Relaxed surfaces of WAl12 (P3)

Miller indices refer to the conventional cell with roughly a = 10.2 Å, c = 6.8 Å. A slab's termination, or an adsorbate's site, needn't be the most stable one. Unless it was free, the lattice is the bulk crystal's, which may come from another functional.

A (0001) slab (72 Al and 6 W atoms), relaxed in r2SCAN with the first 39 atoms held:
78
Lattice="10.0666 0 0 -5.0333 8.7179 0 0 0 26.5035" pbc="T T F"
Al 0 5.812 5.967
Al -0.765 3.12 6.234
Al 1.916 3.782 6.204
Al -2.716 5.168 6.204
Al 2.713 6.495 6.234
Al -1.949 7.82 6.234
Al 0.8 8.486 6.204
Al 8.51 0.401 6.273
Al 1.126 1.147 6.273
Al 3.856 1.78 6.306
Al 6.597 2.449 6.306
Al 4.647 4.488 6.306
Al 5.464 7.17 6.273
W 0.807 2.74 8.54
Al -1.138 4.676 8.538
Al 1.552 5.395 8.538
W -3.064 6.649 8.54
Al -0.415 7.365 8.538
W 2.257 8.047 8.54
Al 0 0 8.588
Al 2.64 0.629 8.621
Al 5.41 1.3 8.611
Al 8.202 1.972 8.621
Al 3.454 3.383 8.611
Al 6.236 4.035 8.611
Al 4.257 6.117 8.621
Al 0.41 4.226 10.839
Al -1.578 6.25 10.839
Al 1.168 6.96 10.839
Al 4.223 0.245 10.925
Al 6.972 0.879 10.852
Al -0.323 1.576 10.861
Al 2.309 2.241 10.852
Al 5.033 2.906 10.879
Al 7.743 3.535 10.925
Al 3.134 4.938 10.925
Al 5.82 5.598 10.852
Al 3.829 7.65 10.861
Al -3.507 8.209 10.861
Al 0 5.812 13.088
Al 3.884 1.779 13.208
Al 6.584 2.474 13.208
Al -0.767 3.112 13.248
Al 1.905 3.798 13.212
Al 4.632 4.465 13.208
Al -2.697 5.169 13.212
Al 2.722 6.498 13.248
Al -1.955 7.826 13.248
Al 0.792 8.469 13.212
Al 8.498 0.398 13.252
Al 1.129 1.16 13.252
Al 5.473 7.16 13.252
Al 0 0 15.533
Al 2.639 0.642 15.52
Al 5.428 1.304 15.486
Al 8.191 1.965 15.52
W 0.793 2.74 15.545
Al 3.448 3.365 15.486
Al 6.224 4.049 15.486
Al -1.132 4.686 15.49
Al 1.541 5.395 15.49
Al 4.27 6.111 15.52
W -3.057 6.661 15.545
Al -0.409 7.355 15.49
W 2.264 8.035 15.545
Al 6.967 0.901 17.825
Al 2.33 2.234 17.825
Al 5.033 2.906 17.772
Al 5.803 5.583 17.825
Al 4.231 0.216 17.883
Al -0.319 1.593 17.868
Al 7.764 3.556 17.883
Al 0.426 4.241 17.858
Al 3.105 4.946 17.883
Al -1.574 6.228 17.858
Al 1.147 6.966 17.858
Al 3.813 7.645 17.868
Al -3.494 8.197 17.868

A (0001) slab with F added as an adsorbate (72 Al, 1 F and 6 W atoms), relaxed in r2SCAN with the first 39 atoms held:
79
Lattice="10.0666 0 0 -5.0333 8.7179 0 0 0 26.5035" pbc="T T F"
Al 0 5.812 5.967
Al -0.765 3.12 6.234
Al 1.916 3.782 6.204
Al -2.716 5.168 6.204
Al 2.713 6.495 6.234
Al -1.949 7.82 6.234
Al 0.8 8.486 6.204
Al 8.51 0.401 6.273
Al 1.126 1.147 6.273
Al 3.856 1.78 6.306
Al 6.597 2.449 6.306
Al 4.647 4.488 6.306
Al 5.464 7.17 6.273
W 0.807 2.74 8.54
Al -1.138 4.676 8.538
Al 1.552 5.395 8.538
W -3.064 6.649 8.54
Al -0.415 7.365 8.538
W 2.257 8.047 8.54
Al 0 0 8.588
Al 2.64 0.629 8.621
Al 5.41 1.3 8.611
Al 8.202 1.972 8.621
Al 3.454 3.383 8.611
Al 6.236 4.035 8.611
Al 4.257 6.117 8.621
Al 0.41 4.226 10.839
Al -1.578 6.25 10.839
Al 1.168 6.96 10.839
Al 4.223 0.245 10.925
Al 6.972 0.879 10.852
Al -0.323 1.576 10.861
Al 2.309 2.241 10.852
Al 5.033 2.906 10.879
Al 7.743 3.535 10.925
Al 3.134 4.938 10.925
Al 5.82 5.598 10.852
Al 3.829 7.65 10.861
Al -3.507 8.209 10.861
Al 0.005 5.809 13.054
Al 8.5 0.391 13.228
Al 1.123 1.161 13.224
Al 3.877 1.764 13.167
Al 6.599 2.482 13.186
Al -0.753 3.122 13.214
Al 1.901 3.802 13.185
Al 4.63 4.474 13.188
Al -2.69 5.176 13.199
Al 2.724 6.503 13.236
Al 5.474 7.16 13.233
Al -1.959 7.823 13.218
Al 0.802 8.456 13.19
Al 5.417 1.336 15.41
Al 3.455 3.33 15.403
Al 1.535 5.386 15.446
Al -0.414 7.347 15.423
Al 2.63 0.637 15.473
Al 8.224 1.987 15.451
W 0.801 2.74 15.539
Al 6.223 4.066 15.458
Al -1.121 4.697 15.471
Al 4.279 6.117 15.5
W -3.047 6.668 15.548
Al -5.021 8.715 15.512
W 2.252 8.041 15.63
Al 6.958 1.039 17.66
Al 5.036 2.872 17.743
Al 3.095 4.708 17.742
Al 4.212 0.185 17.812
Al -0.347 1.596 17.837
Al 2.305 2.134 17.791
Al 5.757 5.585 17.843
Al 1.115 6.906 17.813
Al 7.761 3.601 17.87
Al 0.439 4.23 17.86
Al -1.588 6.223 17.858
Al 3.816 7.593 17.861
Al -3.562 8.16 17.876
F 2.418 7.252 19.13

A (0001) slab with F added as an adsorbate (72 Al, 1 F and 6 W atoms), relaxed in r2SCAN with the first 39 atoms held:
79
Lattice="10.0666 0 0 -5.0333 8.7179 0 0 0 26.5035" pbc="T T F"
Al 4.228 0.215 6.115
Al -0.317 1.593 6.132
Al 7.767 3.554 6.115
Al 0.427 4.241 6.143
Al 3.105 4.949 6.115
Al -1.574 6.227 6.143
Al 1.147 6.967 6.143
Al 3.812 7.647 6.132
Al -3.495 8.196 6.132
Al 6.967 0.899 6.17
Al 2.329 2.235 6.17
Al 5.033 2.906 6.222
Al 5.805 5.584 6.17
Al 0 0 8.471
Al 2.638 0.642 8.477
Al 5.427 1.303 8.504
Al 8.192 1.964 8.477
W 0.792 2.74 8.455
Al 3.448 3.366 8.504
Al 6.225 4.049 8.504
Al -1.131 4.685 8.513
Al 1.541 5.396 8.513
Al 4.27 6.112 8.477
W -3.056 6.662 8.455
Al -0.41 7.355 8.513
W 2.264 8.034 8.455
Al 8.493 0.399 10.75
Al 1.132 1.164 10.75
Al 3.885 1.784 10.781
Al 6.579 2.473 10.781
Al -0.771 3.106 10.755
Al 1.911 3.794 10.783
Al 4.635 4.461 10.781
Al -2.703 5.166 10.783
Al 2.729 6.498 10.755
Al 5.475 7.155 10.75
Al -1.958 7.832 10.755
Al 0.792 8.476 10.783
Al 0 5.812 10.925
Al 3.134 4.941 13.041
Al 4.208 0.227 13.062
Al 6.977 0.879 13.124
Al -0.318 1.59 13.097
Al 2.303 2.228 13.115
Al 5.03 2.893 13.095
Al 7.759 3.529 13.055
Al 0.416 4.232 13.146
Al 5.82 5.599 13.111
Al 3.822 7.657 13.093
Al -3.503 8.196 13.105
Al -1.579 6.24 13.167
Al 1.161 6.963 13.151
Al -0.012 0.036 15.32
Al 2.643 0.632 15.342
Al 3.459 3.367 15.346
Al 6.235 4.01 15.344
Al 4.242 6.109 15.288
Al 5.41 1.272 15.372
Al 8.191 1.984 15.359
Al -1.137 4.657 15.437
Al 1.584 5.376 15.393
Al -0.4 7.353 15.444
W 2.267 8.043 15.45
W 0.806 2.738 15.453
W -3.063 6.638 15.534
Al 5.321 7.227 17.54
Al 4.683 4.479 17.645
Al 8.483 0.445 17.702
Al 1.119 1.14 17.686
Al 3.876 1.733 17.701
Al 6.597 2.45 17.702
Al 2.007 3.719 17.748
Al 2.777 6.486 17.735
Al -1.941 7.834 17.718
Al -0.756 3.142 17.767
Al -2.698 5.136 17.773
Al 0.799 8.43 17.801
Al 0.227 5.731 17.872
F -2.297 6.526 19.036

A (0001) slab (72 Al and 6 W atoms), relaxed in r2SCAN with the first 39 atoms held:
78
Lattice="10.0666 0 0 -5.0333 8.7179 0 0 0 26.5035" pbc="T T F"
Al 4.228 0.215 6.115
Al -0.317 1.593 6.132
Al 7.767 3.554 6.115
Al 0.427 4.241 6.143
Al 3.105 4.949 6.115
Al -1.574 6.227 6.143
Al 1.147 6.967 6.143
Al 3.812 7.647 6.132
Al -3.495 8.196 6.132
Al 6.967 0.899 6.17
Al 2.329 2.235 6.17
Al 5.033 2.906 6.222
Al 5.805 5.584 6.17
Al 0 0 8.471
Al 2.638 0.642 8.477
Al 5.427 1.303 8.504
Al 8.192 1.964 8.477
W 0.792 2.74 8.455
Al 3.448 3.366 8.504
Al 6.225 4.049 8.504
Al -1.131 4.685 8.513
Al 1.541 5.396 8.513
Al 4.27 6.112 8.477
W -3.056 6.662 8.455
Al -0.41 7.355 8.513
W 2.264 8.034 8.455
Al 8.493 0.399 10.75
Al 1.132 1.164 10.75
Al 3.885 1.784 10.781
Al 6.579 2.473 10.781
Al -0.771 3.106 10.755
Al 1.911 3.794 10.783
Al 4.635 4.461 10.781
Al -2.703 5.166 10.783
Al 2.729 6.498 10.755
Al 5.475 7.155 10.75
Al -1.958 7.832 10.755
Al 0.792 8.476 10.783
Al 0 5.812 10.925
Al 4.211 0.232 13.06
Al 6.982 0.882 13.119
Al -0.314 1.58 13.111
Al 2.307 2.23 13.119
Al 5.033 2.906 13.099
Al 7.76 3.531 13.06
Al 3.129 4.955 13.06
Al 5.812 5.605 13.119
Al 3.822 7.656 13.111
Al -3.508 8.2 13.111
Al 0.417 4.233 13.151
Al -1.576 6.24 13.151
Al 1.159 6.963 13.151
Al 2.64 0.623 15.35
Al 8.208 1.975 15.35
Al 4.253 6.121 15.35
Al 0 0 15.374
Al 5.412 1.3 15.36
Al 3.453 3.381 15.36
Al 6.235 4.038 15.36
Al -1.139 4.672 15.445
Al 1.557 5.396 15.444
Al -0.418 7.369 15.444
W 0.812 2.737 15.451
W -3.069 6.647 15.451
W 2.258 8.053 15.451
Al 8.516 0.41 17.7
Al 1.13 1.138 17.7
Al 3.852 1.78 17.682
Al 6.6 2.447 17.682
Al -0.766 3.122 17.75
Al 4.648 4.492 17.682
Al 2.713 6.494 17.75
Al 5.454 7.17 17.7
Al -1.947 7.821 17.75
Al 1.92 3.782 17.779
Al -2.718 5.165 17.779
Al 0.799 8.489 17.779
Al 0 5.812 18.026
